Relaxed crystal structures

TiNi2Be (Fm-3m), relaxed in r2SCAN:
{"group": "Fm-3m", "cell": {"a": 5.627}, "sites": [["Ni", "8c", 0.25, 0.25, 0.25], ["Ti", "4a", 0, 0, 0], ["Be", "4b", 0.5, 0.5, 0.5]]}

VNi2Be (Fm-3m), no spin, relaxed in r2SCAN:
{"group": "Fm-3m", "cell": {"a": 5.522}, "sites": [["Ni", "8c", 0.25, 0.25, 0.25], ["V", "4a", 0, 0, 0], ["Be", "4b", 0.5, 0.5, 0.5]]}
